Relaxed crystal structures

MnVO4 (P2/c), relaxed in r2SCAN:
{"group": "P2/c", "cell": {"a": 4.383, "b": 5.396, "c": 4.79, "beta": 90.4}, "sites": [["Mn", "2f", 0.5, 0.6546, 0.25], ["V", "2e", 0, 0.1615, 0.25], ["O", "4g", 0.2304, 0.1163, 0.925], ["O", "4g", 0.266, 0.3792, 0.4132]]}
